Relaxed structures: P42/mnm MgTa2O6(100) on P42/mnm SnO2(100)

1 cell of MgTa2O6(100) on 3 of SnO2(100), with [010] along [010]; the film is strained by +4.8% and +1.0% in the plane and −2.7% along its normal. The learned potential PET-MAD placed the film on the substrate, for up to three pairs of terminations. DFT then relaxed up to 6 Å on each side of the interface, with the rest of the substrate held and the rest of the film rigid, and the same atoms of each slab alone.

The interface (8 Mg, 96 O, 24 Sn and 16 Ta atoms), relaxed in r2SCAN+rVV10:
144
Lattice="0 4.7519 0 -9.6145 0 0 0 0 50.4" pbc="T T F"
O -6.41 1.725 6.669
O -3.206 1.725 6.669
O -0.001 1.725 6.669
Sn -8.013 2.321 7.703
Sn -4.808 2.321 7.703
Sn -1.603 2.321 7.703
O -6.41 3.425 8.563
O -3.205 3.425 8.563
O 0 3.425 8.563
O -8.013 0.973 9.22
O -4.809 0.973 9.22
O -1.604 0.973 9.22
Sn -6.411 0.005 10.105
Sn -3.206 0.005 10.105
Sn -0.001 0.005 10.105
O -8.013 3.822 11.013
O -4.809 3.822 11.013
O -1.604 3.822 11.013
O -6.41 1.451 11.564
O -3.205 1.451 11.564
O 0 1.451 11.564
Sn -8.012 2.376 12.477
Sn -4.807 2.376 12.477
Sn -1.602 2.376 12.477
O -6.41 3.3 13.401
O -3.205 3.3 13.401
O 0 3.3 13.401
O -8.012 0.923 13.929
O -4.807 0.923 13.929
O -1.602 0.923 13.929
Sn -6.41 0 14.853
Sn -3.205 0 14.853
Sn 0 0 14.853
O -8.012 3.828 15.777
O -4.807 3.828 15.777
O -1.602 3.828 15.777
O -6.41 1.452 16.305
O -3.205 1.452 16.305
O 0 1.452 16.305
Sn -8.012 2.376 17.229
Sn -4.807 2.376 17.229
Sn -1.602 2.376 17.229
O -6.41 3.3 18.153
O -3.205 3.3 18.153
O 0 3.3 18.153
O -8.012 0.923 18.681
O -4.807 0.923 18.681
O -1.602 0.923 18.681
Sn -6.41 0 19.605
Sn -3.205 0 19.605
Sn 0 0 19.605
O -8.012 3.837 20.531
O -4.806 3.834 20.53
O -1.604 3.834 20.53
O -9.611 1.463 21.042
O -6.413 1.463 21.042
O -3.205 1.46 21.044
Sn -8.012 2.383 21.976
Sn -4.811 2.369 21.968
Sn -1.599 2.369 21.968
O -6.401 3.291 22.904
O -3.205 3.261 22.917
O -0.008 3.291 22.904
O -8.012 0.943 23.415
O -4.81 0.884 23.389
O -1.599 0.884 23.388
Sn -3.205 0.009 24.309
Sn -9.596 4.749 24.351
Sn -6.428 4.749 24.352
O -4.778 3.81 25.283
O -1.631 3.81 25.283
O -8.012 3.887 25.29
O -6.254 1.497 25.742
O -0.155 1.497 25.741
O -3.205 1.465 25.789
Mg -8.012 2.375 26.589
Ta -4.84 2.384 26.704
Ta -1.571 2.383 26.703
O -3.204 3.229 27.56
O -6.279 3.366 27.595
O -0.132 3.365 27.596
O -8.012 0.908 28.088
O -4.907 0.957 28.063
O -1.502 0.956 28.062
Ta -9.599 0.035 28.976
Ta -6.427 0.037 28.976
Mg -3.205 0.001 28.962
O -4.938 3.818 29.915
O -1.469 3.819 29.92
O -8.012 3.891 29.851
O -0.107 1.45 30.331
O -6.304 1.45 30.33
O -3.202 1.519 30.384
Mg -8.011 2.393 31.267
Ta -4.796 2.397 31.268
Ta -1.612 2.392 31.27
O -6.292 3.335 32.209
O -3.207 3.26 32.165
O -0.112 3.329 32.214
O -4.92 0.951 32.607
O -1.486 0.958 32.617
O -8.014 0.884 32.66
Ta -9.602 0.017 33.559
Ta -6.418 0.02 33.556
Mg -3.203 0.015 33.56
O -4.917 3.835 34.499
O -1.486 3.837 34.505
O -8.003 3.905 34.454
O -6.293 1.466 34.894
O -3.195 1.532 34.946
O -0.111 1.454 34.905
Mg -8.011 2.393 35.845
Ta -4.796 2.397 35.845
Ta -1.612 2.392 35.848
O -3.207 3.26 36.742
O -6.292 3.335 36.786
O -0.112 3.329 36.791
O -8.014 0.884 37.237
O -4.92 0.951 37.185
O -1.486 0.958 37.194
Ta -9.602 0.017 38.136
Ta -6.418 0.02 38.133
Mg -3.203 0.015 38.137
O -8.009 3.91 39.024
O -4.929 3.865 39.087
O -1.482 3.865 39.087
O -6.293 1.483 39.468
O -3.201 1.51 39.546
O -0.114 1.482 39.471
Mg -8.013 2.36 40.431
Ta -4.776 2.374 40.419
Ta -1.633 2.374 40.416
O -3.206 3.306 41.32
O -6.332 3.395 41.316
O -0.072 3.403 41.311
O -5.02 1.146 41.833
O -1.374 1.167 41.842
O -8.006 1.116 42.002
Ta -9.585 4.654 42.677
Ta -6.444 4.653 42.679
Mg -3.216 4.585 42.919
O -8.016 4.017 43.634
O -5.018 4.269 43.747
O -1.408 4.262 43.731

The strained slab of P42/mnm MgTa2O6(100) alone (8 Mg, 48 O and 16 Ta atoms), relaxed in r2SCAN+rVV10:
72
Lattice="0 4.7519 0 -9.6145 0 0 0 0 32" pbc="T T F"
O -6.207 1.87 6.96
O -0.202 1.87 6.959
O -3.205 1.633 7.061
Mg -8.012 2.183 7.775
Ta -4.777 2.277 8.013
Ta -1.633 2.275 8.013
O -3.204 3.48 8.705
O -6.181 3.542 8.845
O -0.228 3.539 8.846
O -8.012 0.928 9.381
O -4.886 1.031 9.383
O -1.523 1.029 9.383
Ta -9.587 4.746 10.277
Ta -6.439 4.749 10.276
Mg -3.205 4.737 10.271
O -8.012 3.881 11.142
O -4.925 3.843 11.219
O -1.482 3.844 11.224
O -6.288 1.475 11.611
O -0.122 1.475 11.612
O -3.202 1.525 11.673
Mg -8.011 2.388 12.563
Ta -4.796 2.392 12.564
Ta -1.612 2.387 12.566
O -6.292 3.329 13.505
O -3.207 3.254 13.461
O -0.112 3.324 13.509
O -4.92 0.946 13.903
O -1.486 0.953 13.913
O -8.014 0.878 13.956
Ta -9.602 0.012 14.855
Ta -6.418 0.015 14.851
Mg -3.203 0.01 14.855
O -8.003 3.899 15.749
O -4.917 3.829 15.794
O -1.486 3.832 15.801
O -0.111 1.449 16.201
O -6.293 1.461 16.19
O -3.195 1.527 16.242
Mg -8.011 2.388 17.14
Ta -4.796 2.392 17.141
Ta -1.612 2.387 17.143
O -3.207 3.254 18.038
O -6.292 3.329 18.082
O -0.112 3.324 18.087
O -8.014 0.878 18.533
O -4.92 0.946 18.48
O -1.486 0.953 18.49
Ta -9.602 0.012 19.432
Ta -6.418 0.015 19.429
Mg -3.203 0.01 19.433
O -8.009 3.905 20.32
O -4.929 3.86 20.382
O -1.482 3.86 20.382
O -6.293 1.478 20.764
O -3.201 1.505 20.841
O -0.114 1.477 20.767
Mg -8.013 2.355 21.727
Ta -4.776 2.369 21.715
Ta -1.633 2.369 21.711
O -3.206 3.301 22.615
O -6.331 3.389 22.611
O -0.072 3.397 22.607
O -5.02 1.141 23.129
O -1.374 1.161 23.137
O -8.006 1.111 23.298
Ta -9.585 4.649 23.973
Ta -6.444 4.648 23.974
Mg -3.216 4.579 24.215
O -8.016 4.012 24.929
O -5.018 4.264 25.043
O -1.408 4.257 25.027
